Relaxed structures: In0.1875Al0.125Ga0.6875As/Al0.75Ga0.25As0.8125Sb0.1875 on GaAs(001)

Each layer is strained to the substrate's lattice, and an alloy is one quasirandom cell.

Bulk Al0.75Ga0.25As0.8125Sb0.1875, strained in its (001) plane (12 Al, 13 As, 4 Ga and 3 Sb atoms), relaxed in r2SCAN+rVV10:
32
Lattice="7.9917 0 0 0 7.9917 0 0 0 11.6998" pbc="T T T"
Al 7.892 3.993 0.647
Ga 4.08 3.994 0.664
Al 4.007 0.001 0.78
Al 7.982 0.001 0.776
As 1.998 -0.001 2.18
Sb 1.993 3.995 2.194
As 5.998 3.999 2.193
As 5.995 7.986 2.192
Ga 5.993 1.977 3.622
Al 5.993 6.014 3.629
Al 2.001 1.88 3.71
Al 2.001 6.111 3.712
As 4.017 1.938 5.093
As 7.973 1.939 5.091
As 4.019 6.058 5.093
As 7.971 6.057 5.091
Al 0.003 3.998 6.402
Al 3.993 3.998 6.402
Al 4.014 0.001 6.617
Al 7.976 0.001 6.617
As 2 0 8.046
Sb 1.998 3.994 8.049
Sb 5.994 3.996 8.047
As 5.994 0 8.052
Al 1.999 1.899 9.589
Ga 5.992 1.897 9.562
Al 1.999 6.091 9.589
Ga 5.992 6.094 9.563
As 4.013 1.949 11
As 7.976 1.948 10.996
As 4.013 6.042 11.001
As 7.975 6.042 10.998

A superlattice of the two layers (20 Al, 44 As, 23 Ga, 5 In and 4 Sb atoms), relaxed in r2SCAN:
96
Lattice="7.9917 0 0 0 7.9917 0 0 0 34.9857" pbc="T T T"
In 4.029 0 0.743
In 7.96 0 0.732
Ga 4 3.995 0.708
Ga 7.989 3.995 0.672
As 1.977 3.993 2.126
As 6.016 3.994 2.135
As 1.995 7.991 2.331
As 5.999 7.99 2.39
Ga 1.978 2.049 3.641
Ga 1.977 5.939 3.639
Ga 6.017 2.062 3.663
Ga 6.016 5.926 3.662
As 3.992 2.104 5.019
As 3.991 5.886 5.018
As 0.006 2.009 5.112
As 0.004 5.979 5.11
Ga 0.004 3.996 6.529
Ga 3.993 3.996 6.526
Al 0.001 7.987 6.548
In 3.994 7.99 6.535
As 1.999 3.986 7.937
As 5.994 3.994 7.936
As 1.902 7.988 8.077
As 6.085 7.991 8.074
Al 1.982 2.043 9.416
Ga 6.007 2.049 9.422
Ga 1.984 5.932 9.412
Ga 6.007 5.94 9.419
As 0.006 2.112 10.841
As 3.989 2.095 10.807
As 0.003 5.883 10.841
As 3.992 5.9 10.809
In 0.016 0.001 12.342
In 3.979 0.002 12.334
Ga 3.996 3.997 12.342
Ga 7.99 3.997 12.376
As 2.005 3.997 13.803
As 5.985 3.998 13.797
As 5.989 0.001 13.931
As 2.001 0.001 13.99
Ga 2.002 2.047 15.308
Ga 5.988 2.02 15.265
Ga 2.002 5.947 15.309
Ga 5.988 5.975 15.266
As 4.017 2.013 16.713
As 7.97 2.011 16.703
As 4.017 5.981 16.715
As 7.968 5.981 16.705
Al 4.002 0.003 18.131
Al 7.985 0.002 18.121
Ga 4.082 3.995 18.134
Al 7.889 3.994 18.114
As 1.996 0 19.546
Sb 1.992 3.997 19.643
As 5.997 3.998 19.646
As 5.996 7.985 19.554
Ga 5.994 1.956 21.028
Al 5.994 6.033 21.034
Al 2 1.862 21.112
Al 2 6.131 21.115
As 4.015 1.93 22.497
As 7.975 1.931 22.496
As 4.018 6.069 22.495
As 7.972 6.067 22.494
Al 0.004 3.999 23.8
Al 3.993 3.999 23.799
Al 4.014 0.002 24.022
Al 7.977 0.002 24.022
As 2 0.001 25.442
As 5.995 0 25.447
Sb 1.999 3.996 25.453
Sb 5.994 3.997 25.451
Al 1.999 1.89 26.988
Ga 5.993 1.888 26.963
Al 1.999 6.103 26.988
Ga 5.993 6.105 26.963
As 4.012 1.929 28.398
As 7.977 1.927 28.397
As 4.012 6.065 28.399
As 7.976 6.066 28.399
Ga 4.079 3.996 29.716
Al 7.892 3.995 29.699
Al 4.007 0.003 29.918
Al 7.984 0.002 29.92
Sb 1.993 3.997 31.226
As 5.996 4.007 31.222
As 2.003 -0.001 31.347
As 5.993 0.001 31.353
Ga 5.991 2.048 32.714
Al 5.99 5.956 32.723
Al 2.006 1.946 32.809
Al 2.005 6.046 32.815
As 4.02 2.078 34.179
As 7.972 2.072 34.161
As 4.021 5.913 34.18
As 7.969 5.918 34.16
